Relaxed structures: BeSn on amorphous HfO2

The learned potential PET-MAD made the oxide and the electrode by melting and quenching. DFT then relaxed the atoms toward forces of 0.1 eV/Å.

A periodic stack of oxide and electrode (Be35Hf42O84Sn34), relaxed in r2SCAN:
195
Lattice="10.5 0 0 0 10.5 0 0 0 27.3857" pbc="T T T"
Hf 2.285 4.507 0.2
Hf 0.009 8.395 0.205
Hf 0.731 0.974 0.275
O 7.854 4.826 0.667
Hf 7.942 0.74 0.829
O 9.434 2.201 0.905
O 1.945 9.975 1.025
O 6.224 1.893 1.068
O 0.178 4.566 1.117
O 9.746 10.123 1.059
O 1.491 7.559 1.385
O 1.422 2.219 1.808
O 4.258 9.194 1.776
O 5.624 4.364 1.852
O 2.501 5.293 1.924
O 6.883 6.993 1.853
O 9.633 7.412 1.965
O 7.135 9.825 2.097
Hf 9.95 3.165 2.642
Hf 0.75 6.064 2.64
Hf 2.433 8.912 2.721
O 4.108 1.16 2.781
Hf 7.334 5.155 2.794
O 7.85 3.054 2.908
Hf 5.557 2.685 2.957
Hf 8.137 8.262 2.996
O 9.407 5.062 3.294
Hf 5.421 10.037 3.267
O 1.591 0.014 3.644
Hf 2.384 2.02 3.593
O 1.136 3.781 3.839
O 9.601 1.641 3.913
O 1.437 7.543 4.003
O 6.38 1.186 4.107
O 4.003 3.183 4.273
O 7.76 6.625 4.277
O 3.969 8.976 4.274
O 9.291 9.207 4.345
O 6.464 4.092 4.465
O 6.597 8.935 4.583
Hf 0.082 0.243 5.026
Hf 7.84 2.264 5.082
O 1.401 1.818 5.467
O 0.36 5.708 5.551
O 5.05 6.088 5.56
Hf 8.835 5.691 5.694
O 9.25 3.631 5.77
Hf 0.887 3.743 5.923
Hf 4.89 4.16 5.874
Hf 4.739 7.96 5.871
Hf 1.065 7.606 6.043
O 8.598 0.59 6.066
Hf 8.087 9.118 6.135
O 2.83 4.19 6.381
O 0.605 9.466 6.41
O 9.262 7.495 6.467
O 6.325 2.706 6.576
O 2.923 7.625 6.552
O 6.386 8.433 7.048
Be 2.78 4.251 7.898
Be 6.234 2.6 8.098
Sn 4.117 0.036 8.267
Be 6.246 8.984 8.472
Sn 7.845 5.024 8.551
Sn 0.436 4.589 8.901
Be 2.263 1.56 8.995
Sn 4.865 4.743 9.103
Sn 4.158 7.712 9.519
Sn 8.33 9.804 9.539
Be 6.257 0.785 9.597
Be 4.342 2.2 9.587
Sn 0.738 10.222 9.612
Sn 1.212 7.293 9.781
Sn 8.438 2.44 9.856
Be 2.432 3.49 9.884
Be 0.559 2.29 10.101
Sn 7.349 7.129 10.41
Be 2.56 1.939 11.254
Sn 4.119 10.406 11.399
Sn 4.115 3.913 11.894
Sn 6.307 1.877 12.094
Sn 2.795 6.733 12.324
Sn 9.778 7.133 12.281
Sn 5.634 7.902 12.669
Sn 8.575 9.868 12.783
Sn 0.878 1.051 12.855
Sn 8.954 3.037 13.154
Sn 1.167 4.801 13.908
Sn 1.502 8.731 14.045
Sn 6.562 5.323 14.067
Be 9.109 5.47 14.058
Be 7.999 7.617 14.289
Be 7.306 1.123 14.384
Sn 4.607 1.177 14.713
Be 10.057 7.257 15.08
Be 6.874 9.419 15.124
Sn 4.084 4.245 15.207
Sn 4.287 8.691 15.654
Be 6.392 2.972 15.845
Be 8.402 4.162 15.791
Sn 0.536 1.314 15.875
Be 8.611 10.437 15.917
Be 8.403 2.068 15.999
Be 10.263 5.274 15.972
Be 8.383 6.297 15.973
Be 6.521 7.356 15.991
Be 1.311 6.848 16.196
Be 8.501 8.373 16.224
Be 6.671 0.876 16.303
Be 0.198 8.972 16.42
Be 6.74 5.269 16.88
Be 9.831 3.257 17.034
Be 9.919 7.034 17.308
Sn 4.396 0.41 17.734
Be 8.927 5.13 17.726
Be 7.647 3.344 17.807
Sn 4.877 3.861 18.011
Sn 1.244 4.599 17.996
Be 7.779 7.029 17.95
Sn 6.996 9.498 18.088
Sn 4.956 6.937 18.169
Sn 1.352 0.065 18.387
Sn 9.024 1.147 18.458
Sn 1.591 7.664 18.545
Be 7.258 5.202 19.12
Be 9.339 3.686 19.224
Be 9.961 6.083 19.403
Be 4.272 2.087 19.827
O 6.967 5.207 20.646
O 2.992 2.059 20.726
O 5.546 2.126 20.736
O 9.299 3.508 20.78
Hf 7.283 3.208 20.969
O 10.13 6.103 20.954
O 8.676 8.404 21.138
Hf 7.013 7.199 21.278
Hf 0.144 8.084 21.284
O 5.043 7.177 21.369
O 10.418 10.257 21.441
Hf 1.87 0.351 21.496
O 2.012 8.726 21.679
O 3.909 10.2 21.728
O 7.725 1.404 21.936
O 6.565 9.435 21.852
Hf 5.614 0.673 22.193
Hf 10.418 4.438 22.201
O 1.117 2.379 22.297
Hf 2.95 3.207 22.424
Hf 3.88 8.267 22.419
O 1.914 4.935 22.502
Hf 8.56 10.064 22.46
O 7.04 3.709 22.997
O 7.632 6.416 23.021
O 4.252 1.947 23.317
O 10.35 8.365 23.315
O 1.702 0.224 23.641
O 10.315 5.801 23.682
O 9.634 3.298 23.777
O 2.601 7.378 23.924
O 6.568 0.654 24.005
O 9.319 0.817 24.009
O 4.671 5.801 23.965
O 4.81 8.779 24.111
O 8.087 8.983 24.123
Hf 0.517 1.822 24.283
Hf 7.799 2.247 24.262
Hf 6.478 5.229 24.351
O 2.35 3.262 24.474
Hf 1.638 5.636 24.585
Hf 8.986 7.198 24.608
Hf 1.346 8.951 24.666
O 5.756 3.256 25.212
O 6.682 7.264 25.212
Hf 6.455 9.482 25.274
Hf 3.965 2.142 25.411
Hf 4.349 7.178 25.499
O 8.33 5.377 25.6
O 0.459 7.341 25.65
O 4.943 0.467 26.01
O 0.732 4.722 26.122
O 2.896 8.672 26.067
O 0.162 2.288 26.182
O 0.428 9.916 26.167
O 7.901 2.755 26.26
O 2.939 5.88 26.252
O 2.548 1.11 26.54
O 5.653 5.518 26.527
O 7.625 10.452 26.55
O 8.741 7.788 26.736
Hf 9.483 3.976 26.821
O 5.377 8.436 26.858
O 3.951 3.351 27.141
Hf 7.133 6.709 27.245
Hf 6.101 3.621 27.286
Hf 3.747 9.928 27.285

A periodic stack of oxide and electrode (Be35Hf42O84Sn34), relaxed in r2SCAN:
195
Lattice="10.5 0 0 0 10.5 0 0 0 27.3651" pbc="T T T"
Hf 3.215 1.963 0.221
O 1.879 6.251 0.192
O 4.106 3.818 0.251
O 8.623 3.737 0.549
Hf 6.655 3.125 0.615
Hf 5.878 10.49 0.603
Hf 6.017 7.15 0.712
O 1.674 8.768 0.707
O 4.539 8.844 0.821
O 7.293 8.965 0.797
O 4.237 6.316 1.127
O 10.17 5.608 1.233
O 9.809 8.384 1.211
O 2.35 0.696 1.525
Hf 0.126 3.659 1.464
Hf 0.348 10.211 1.506
O 5.113 1.839 1.553
O 7.754 6.494 1.677
O 2.172 3.303 1.945
Hf 0.839 7.142 1.865
O 10.441 1.743 2.054
O 5.903 4.367 2.185
Hf 3.867 4.667 2.203
O 7.482 2.396 2.623
Hf 8.139 8.414 2.642
O 6.021 10.27 2.67
O 9.051 10.261 2.732
O 5.958 7.747 2.954
O 2.574 7.851 2.952
Hf 4.326 9.035 3.031
O 1.459 5.564 3.33
Hf 2.329 1.585 3.369
Hf 7.467 4.462 3.446
O 9.488 3.809 3.476
O 9.809 7.403 3.457
Hf 5.679 1.654 3.576
Hf 9.105 1.509 3.692
O 1.103 10.331 3.67
O 3.908 2.978 3.791
O 3.931 0.402 3.873
O 4.282 5.661 3.925
O 0.971 2.421 4.608
O 7.621 6.062 4.606
O 7.292 1.024 4.729
O 6.257 3.535 4.706
Hf 2.692 6.815 4.704
Hf 0.685 4.346 4.801
O 7.781 8.612 4.773
O 4.21 8.209 4.928
Hf 5.976 7.151 5.171
Hf 9.374 7.209 5.426
O 1.031 7.815 5.405
O 9.592 0.59 5.486
Hf 4.427 4.124 5.573
Hf 0.735 9.845 5.578
O 2.418 4.93 5.67
O 9.877 5.275 5.939
Hf 7.807 10.184 6.146
O 5.116 5.819 6.31
O 2.342 0.016 6.383
O 4.129 2.475 6.636
O 5.714 10.34 6.619
O 9.556 8.876 6.689
O 6.593 7.994 6.991
Hf 3.941 0.68 7.28
Be 9.221 5.572 7.437
Be 5.785 9.156 7.62
Be 7.466 6.955 7.858
Be 9.494 7.974 8.043
Sn 7.306 3.926 8.179
Sn 0.888 6.18 8.677
Sn 8.091 0.27 9.245
Be 9.668 4.367 9.205
Sn 2.717 3.89 9.692
Sn 2.328 0.584 9.839
Sn 4.698 9.266 9.804
Sn 5.42 5.451 9.92
Sn 10.28 2.097 9.958
Sn 0.186 8.907 10.174
Sn 7.444 7.773 10.343
Sn 2.877 7.24 10.694
Sn 7.622 3.428 11.067
Sn 9.622 5.898 11.154
Be 6.651 10.207 11.164
Sn 4.71 1.716 11.38
Be 2.356 0.857 12.398
Sn 2.029 4.674 12.481
Be 10.167 8.05 12.482
Sn 0.089 2.103 12.916
Sn 5.061 4.667 12.962
Sn 2.394 8.984 13.221
Be 0.027 6.025 13.456
Sn 6.122 7.317 13.641
Sn 9.139 10.038 13.618
Sn 6.027 10.252 13.628
Be 3.783 0.681 14.031
Sn 8.657 4.237 14.086
Be 8.8 7.302 14.104
Be 1.575 0.76 14.522
Be 0.53 7.781 14.486
Sn 6.004 2.638 14.818
Sn 2.687 3.033 14.837
Be 1.563 5.761 15.163
Be 7.453 8.865 15.332
Be 9.985 6.188 15.629
Sn 3.642 7.081 15.665
Be 0.514 9.654 15.651
Be 9.481 8.274 15.969
Be 7.858 6.876 16.146
Be 8.992 10.328 16.196
Sn 2.973 10.064 16.406
Be 0.988 7.609 16.586
Be 2.973 4.755 16.661
Be 0.491 0.909 16.809
Be 5.878 7.76 16.855
Be 0.849 5.417 17.212
Sn 8.526 4.421 17.295
Be 7.906 8.77 17.412
Sn 4.91 3.217 17.582
Be 4.928 5.761 17.583
Be 10.102 9.31 17.743
Be 9.453 6.961 17.935
Sn 1.427 3.039 18.08
Sn 5.637 10.041 18.162
Be 7.257 6.712 18.262
Sn 8.442 0.728 18.531
Be 3.846 1.194 18.986
Sn 1.489 7.348 19.039
Be 0.023 5.088 19.096
Sn 1.257 10.477 19.111
Be 6.316 4.767 19.166
Sn 4.936 7.361 19.401
Be 8.654 8.418 19.444
O 3.676 1.464 20.485
O 6.908 4.429 20.537
O 10.011 4.815 20.515
Hf 8.245 6.054 20.62
Hf 1.814 2.287 20.971
O 8.307 8.176 20.955
Be 9.646 3.532 21.256
O 2.066 4.245 21.345
O 10.396 2.273 21.619
Hf 1.124 6.106 21.719
O 5.997 10.363 21.65
Hf 6.401 8.487 21.791
O 4.834 3.353 22.142
Hf 4.739 1.242 22.193
O 6.816 6.291 22.224
O 9.213 10.324 22.335
O 8.62 3.791 22.379
O 3.016 6.255 22.498
O 9.63 6.403 22.466
Hf 6.564 4.251 22.595
O 1.13 7.995 22.653
O 3.164 10.018 22.74
O 2.661 2.204 22.887
Hf 9.633 8.551 23.005
Hf 9.052 1.571 23.121
Hf 3.241 4.294 23.11
O 6.942 2.054 23.283
O 5.054 7.989 23.305
Hf 3.024 8.095 23.51
O 7.604 8.373 23.549
O 1.055 4.922 23.733
Hf 9.473 4.913 23.961
O 5.099 5.127 23.966
O 0.535 0.913 24.127
O 4.61 1.157 24.204
Hf 2.597 0.601 24.353
O 7.558 5.237 24.453
Hf 6.488 6.999 24.457
O 9.569 3.042 24.667
O 8.508 0.718 25.019
O 9.803 8.686 24.95
Hf 6.388 1.252 25.197
O 3.079 4.041 25.204
O 2.545 6.795 25.176
O 2.875 9.248 25.289
Hf 1.474 5.207 25.834
O 9.993 5.681 25.788
Hf 10.441 1.677 25.859
O 6.054 3.133 25.919
O 6.486 9.805 25.875
Hf 4.883 4.78 25.973
O 5.061 6.947 26.092
O 1.951 1.349 26.173
Hf 8.476 9.391 26.228
O 7.696 7.332 26.267
O 4.553 0.876 26.677
O 0.731 3.432 26.927
Hf 3.05 7.904 26.893
O 9.925 0.186 27.149
O 6.549 5.187 27.219
O 7.235 1.315 27.286
Hf 8.589 5.728 27.293

A periodic stack of oxide and electrode (Be35Hf42O84Sn34), relaxed in r2SCAN:
195
Lattice="10.5 0 0 0 10.5 0 0 0 27.4208" pbc="T T T"
O 5.398 3.875 0.102
Hf 1.142 0.425 0.467
O 9.251 7.514 0.539
O 9.427 0.548 0.564
Hf 4.377 5.674 0.578
O 2.93 7.315 0.605
O 7.287 9.255 0.644
O 7.659 5.54 0.659
Hf 7.883 3.626 0.793
Hf 0.825 7.285 1.025
O 5.519 1.434 1.187
Hf 3.792 2.794 1.225
Hf 7.408 7.44 1.466
O 9.79 3.277 1.607
O 5.389 7.178 1.637
O 1.816 3.347 1.725
O 2.407 9.804 1.766
Hf 4.093 8.79 1.926
O 4.171 4.635 2.274
O 0.767 0.885 2.397
O 0.314 5.825 2.415
Hf 9.296 1.269 2.568
O 7.57 2.74 2.617
O 0.269 8.326 2.638
O 7.68 0.217 3.095
O 4.05 2.235 3.133
O 8.265 8.037 3.093
O 4.975 10.094 3.103
Hf 5.983 1.447 3.198
Hf 0.694 3.991 3.383
Hf 1.316 9.725 3.587
O 7.21 5.536 3.701
O 3.201 8.316 3.777
Hf 9.863 6.978 4.048
O 9.712 2.528 4.205
O 2.202 5.322 4.165
Hf 3.866 4.03 4.303
O 9.925 10.418 4.283
O 2.006 2.965 4.648
O 5.971 3.102 4.569
Hf 8.02 3.863 4.625
O 9.769 5.006 4.593
Hf 7.78 9.384 4.746
O 2.509 0.162 4.928
O 0.897 7.827 5.033
O 6.01 8.432 5.035
O 6.169 0.535 5.116
O 4.571 5.871 5.082
Hf 4.428 9.791 5.146
Hf 2.719 6.936 5.223
Hf 6.554 6.463 5.287
O 8.43 7.493 5.449
Hf 9.546 1.195 5.915
Hf 2.519 1.78 6.208
O 7.939 2.416 6.153
O 4.071 3.205 6.221
O 7.303 4.903 6.287
O 3.68 8.381 6.402
O 8.485 10.148 6.418
Hf 5.809 2.108 6.45
O 4.26 0.73 6.622
O 0.687 1.46 6.87
Be 3.881 8.1 7.841
Sn 2.127 6.013 8.124
Sn 7.794 4.829 8.453
Sn 6.586 0.128 8.681
Sn 9.891 7.293 8.655
Sn 6.423 7.446 8.745
Sn 2.474 1.941 9.459
Sn 10.282 3.471 9.597
Sn 0.995 9.563 9.63
Sn 5.858 3.014 9.658
Be 3.9 7.123 9.667
Sn 3.969 9.884 9.877
Sn 9.132 0.655 10.086
Sn 3.334 4.59 10.351
Be 1.633 6.946 10.433
Be 7.327 9.302 10.694
Be 5.45 5.973 10.771
Be 5.481 8.106 11.188
Be 7.324 6.99 11.309
Sn 9.78 5.913 11.394
Be 3.637 6.749 11.795
Sn 6.968 4.43 12.166
Sn 5.911 0.584 12.373
Sn 0.262 1.685 12.49
Sn 1.622 8.298 12.635
Be 8.64 10.443 12.628
Be 7.083 8.629 12.72
Be 5.64 6.76 12.85
Sn 2.954 0.544 13.262
Sn 10.035 4.369 13.797
Be 3.62 7.058 13.937
Sn 9.402 8.387 13.856
Sn 8.117 1.822 14.174
Sn 2.732 4.634 14.384
Sn 5.484 8.71 14.595
Be 10.262 0.312 14.803
Be 2.888 8.872 14.932
Be 3.04 2.208 15.192
Sn 6.109 5.233 15.199
Be 1.794 6.972 15.21
Be 1.93 0.323 15.601
Be 8.87 5.289 15.746
Be 0.799 8.952 15.744
Sn 5.447 1.675 15.768
Be 10.085 7.085 15.793
Be 0.904 2.342 16.012
Be 0.677 5.185 15.975
Be 7.769 3.329 16.111
Be 9.289 1.656 16.337
Be 7.761 6.775 16.779
Be 0.236 0.147 16.948
Be 9.805 3.689 16.93
Sn 2.937 6.02 17.41
Sn 5.966 9.299 17.384
Be 9.764 5.915 17.578
Be 7.994 4.765 17.719
Sn 2.925 9.1 17.741
Sn 2.818 1.714 17.861
Be 1.38 3.946 17.941
Be 0.086 2.05 18.089
Be 8.402 2.543 18.174
Sn 10.476 8.288 18.166
Sn 8.53 10.451 18.28
Sn 6.014 3.044 18.359
Sn 6.033 6.217 18.48
Be 3.737 4.175 19.018
Be 0.943 0.109 19.083
Sn 9.748 4.099 19.499
Be 8.142 1.692 20.131
O 3.671 4.668 20.499
O 1.18 0.04 20.564
O 1.419 6.837 20.706
Hf 1.732 4.927 20.92
O 4.001 1.583 21.007
O 9.049 8.2 21.141
Hf 0.689 8.603 21.26
O 7.743 1.252 21.507
O 1.322 2.893 21.573
Hf 5.171 5.585 21.637
O 4.705 7.54 21.589
O 6.151 3.629 21.83
Hf 2.311 1.128 21.899
Hf 5.667 1.599 22.149
Hf 8.184 9.688 22.194
O 6.042 10.046 22.152
O 9.546 4.64 22.408
O 7.02 5.889 22.481
O 2.303 9.36 22.512
Hf 9.021 6.674 22.626
Hf 4.37 9.079 22.711
O 10.068 9.899 22.843
O 1.938 4.972 22.944
O 0.306 7.471 22.995
O 3.991 0.755 23.343
Hf 7.66 3.946 23.26
Hf 0.524 3.45 23.431
O 7.687 8.163 23.424
O 4.502 5.678 23.497
O 1.571 1.685 23.798
O 6.562 2.258 23.914
O 9.212 2.666 24.105
O 8.602 5.771 24.408
Hf 0.707 8.927 24.43
Hf 6.363 6.756 24.535
O 4.94 8.399 24.483
Hf 2.895 5.269 24.787
O 6.555 4.663 24.871
O 3.804 3.295 24.966
O 2.176 7.215 25.047
Hf 3.051 1.321 25.174
O 1.161 4.179 25.192
O 9.833 7.861 25.438
O 2.476 9.84 25.38
O 10.218 10.44 25.442
Hf 5.681 3.03 25.608
O 7.753 0.008 25.794
O 5.004 1.08 25.776
Hf 9.151 1.653 25.838
O 4.6 6.368 26.019
Hf 3.593 8.228 26.057
O 7.287 7.303 26.196
Hf 8.996 6.066 26.345
O 0.532 2.025 26.623
O 9.19 3.932 26.622
O 7.319 2.213 26.813
Hf 9.048 9.224 26.759
Hf 6.197 0.22 27.142
O 0.4 5.851 27.094
O 2.844 4.589 27.178
O 2.869 1.492 27.315
Hf 0.835 3.89 27.366
O 0.682 9.052 27.369
O 4.637 9.378 27.415

A periodic stack of oxide and electrode (Be35Hf42O84Sn34), relaxed in r2SCAN:
195
Lattice="10.5 0 0 0 10.5 0 0 0 27.1869" pbc="T T T"
Hf 5.676 2.29 0.05
Hf 8.463 4.956 0.12
Hf 8.785 9.635 0.147
Hf 5.899 7.232 0.362
O 1.88 0.407 0.513
O 4.45 0.787 0.647
O 10.157 8.213 0.668
O 7.053 8.996 0.859
O 2.3 3.005 1.127
O 2.032 5.54 1.052
O 2.202 8.213 1.213
O 7.029 1.346 1.261
O 4.778 3.708 1.28
O 7.497 6.275 1.32
O 10.054 5.332 1.433
O 4.599 8.935 1.443
O 10.478 2.414 1.58
O 8.061 3.728 1.822
O 4.666 6.476 1.833
O 9.602 10.418 1.864
Hf 2.816 1.289 2.239
Hf 0.981 4.132 2.297
Hf 5.855 10.4 2.28
Hf 8.745 1.811 2.45
Hf 0.394 8.791 2.538
Hf 3.676 7.876 2.942
Hf 4.655 4.759 3.08
Hf 8.491 5.537 3.074
O 1.849 10.206 3.083
O 4.515 1.027 3.166
O 9.615 7.283 3.318
O 7.434 0.428 3.508
O 2.539 4.711 3.633
O 6.478 5.439 3.65
O 9.804 4.031 3.721
O 1.827 7.526 3.67
O 1.928 2.197 3.817
O 5.068 9.046 3.956
O 9.64 1.478 4.405
O 4.25 6.5 4.4
O 10.217 9.474 4.406
O 4.707 3.44 4.614
Hf 1.096 0.364 5.002
O 8.32 6.121 5.154
Hf 2.062 6.206 5.257
Hf 8.007 0.296 5.371
Hf 6.287 6.604 5.373
Hf 9.45 7.806 5.354
O 7.614 8.768 5.396
Hf 2.646 3.263 5.476
Hf 9.864 3.212 5.608
O 0.923 4.55 5.613
O 2.773 10.014 5.641
O 7.873 2.546 5.844
O 6.086 0.717 5.861
Hf 4.675 9.773 5.858
O 0.647 7.189 6.149
O 0.975 2.096 6.152
Hf 5.855 2.846 6.237
O 6.176 4.947 6.444
O 3.273 5.05 6.433
O 5.117 7.878 6.529
O 3.884 2.028 6.553
Be 3.512 4.982 7.932
Be 6.152 5.136 8.004
Sn 0.248 9.477 7.971
Be 3.786 1.981 8.1
Be 5.241 7.623 8.069
Sn 7.955 9.049 8.592
Sn 8.783 4.689 8.767
Be 4.874 3.677 8.999
Sn 4.721 10.095 8.987
Sn 6.895 1.883 9.103
Sn 2.616 7.893 9.24
Sn 1.404 1.434 9.345
Be 2.871 3.438 9.303
Be 7.147 6.652 9.281
Sn 1.197 5.181 9.493
Be 4.857 5.845 9.506
Be 4.058 1.991 10.416
Be 6.395 4.43 10.362
Be 8.025 8.016 10.925
Be 4.205 4.099 11.049
Be 8.314 5.844 11.163
Be 2.061 3.285 11.303
Be 0.01 1.869 11.363
Sn 5.979 9.479 11.529
Sn 8.385 3.156 11.582
Sn 2.567 10.023 11.605
Be 5.854 2.572 11.788
Sn 9.053 10.261 11.801
Sn 2.572 6.365 12.036
Sn 5.802 6.506 11.968
Sn 10.17 7.289 12.063
Be 4.715 0.761 12.578
Be 3.738 2.666 12.57
Be 6.826 0.749 13.236
Sn 1.21 2.437 13.602
Sn 8.631 5.322 13.723
Be 5.291 2.141 14.003
Be 3.368 1.218 14.296
Sn 3.52 8.513 14.641
Sn 0.314 8.43 14.714
Be 5.195 0.157 14.849
Sn 3.771 4.232 14.787
Sn 9.302 0.873 14.878
Be 1.418 0.215 15.007
Sn 7.34 9.097 15.049
Sn 6.051 6.343 15.186
Sn 7.029 3.353 15.445
Sn 0.377 4.534 15.517
Be 4.746 1.912 16.16
Be 3.271 0.311 16.262
Be 3.688 6.588 16.407
Be 1.422 6.702 16.526
Be 2.484 4.883 17.186
Sn 9.786 7.941 17.473
Sn 6.045 10.311 17.451
Sn 1.024 10.491 17.589
Sn 9.134 2.275 17.724
Sn 3.593 8.804 17.893
Sn 3.102 2.398 18.026
Be 0.779 3.771 17.97
Sn 8.4 5.366 17.964
Sn 5.011 5.521 18.342
Be 2.632 6.634 18.348
Sn 6.123 2.598 18.519
Be 0.641 5.939 18.578
Be 0.745 2.002 19.174
Be 2.129 4.779 19.509
Be 10.23 4.351 19.749
Be 2.075 7.615 20.456
O 0.479 8.143 20.471
O 0.924 1.695 20.71
O 2.835 4.121 20.775
O 2.814 9.046 20.798
O 4.561 0.956 21.008
Hf 2.889 2.14 21.113
O 8.302 6.135 21.086
O 6.789 9.2 21.194
Hf 0.949 9.937 21.244
O 9.922 4.141 21.283
Hf 4.662 9.46 21.431
O 9.576 0.208 21.454
O 5.923 4.36 21.543
Hf 10.442 6.544 21.547
O 4.982 7.294 21.475
O 7.937 2.427 21.617
O 2.09 6.518 21.672
Hf 3.969 5.539 21.767
Hf 6.949 7.329 21.949
Hf 5.896 2.283 22.058
Hf 7.925 4.419 22.161
Hf 9.959 2.215 22.253
O 2.222 0.708 22.618
O 8.882 8.058 22.6
Hf 8.127 9.993 22.642
O 3.974 2.714 22.806
O 6.286 0.482 23.005
O 0.815 8.975 22.96
O 4.08 9.262 23.324
O 1.156 3.111 23.361
O 7.204 5.888 23.498
O 10.183 6.042 23.518
O 8.967 1.026 23.742
O 9.13 3.605 23.727
O 4.359 5.412 23.663
O 6.623 3.228 23.82
O 6.839 8.536 23.83
Hf 2.136 9.655 24.182
Hf 2.785 2.121 24.388
Hf 8.63 7.169 24.613
Hf 0.37 4.513 24.74
Hf 5.548 9.933 24.709
Hf 5.807 4.905 24.895
O 1.247 0.794 25.071
Hf 8.197 2.252 25.145
O 3.713 0.359 25.223
O 8.945 8.863 25.485
O 6.548 1 25.7
O 4.387 3.162 25.692
O 1.877 5.631 25.669
O 1.809 3.18 25.846
O 2.037 8.48 25.839
O 9.81 6.099 26.029
O 7.183 6.323 25.969
O 9.751 3.453 26.154
O 5.013 8.637 26.159
O 7.071 3.655 26.364
O 9.256 1.004 26.543
O 4.747 5.719 26.49
Hf 0.631 1.777 26.879
Hf 3.177 4.452 26.936
Hf 1.099 6.96 27.052
Hf 3.328 9.546 27.14
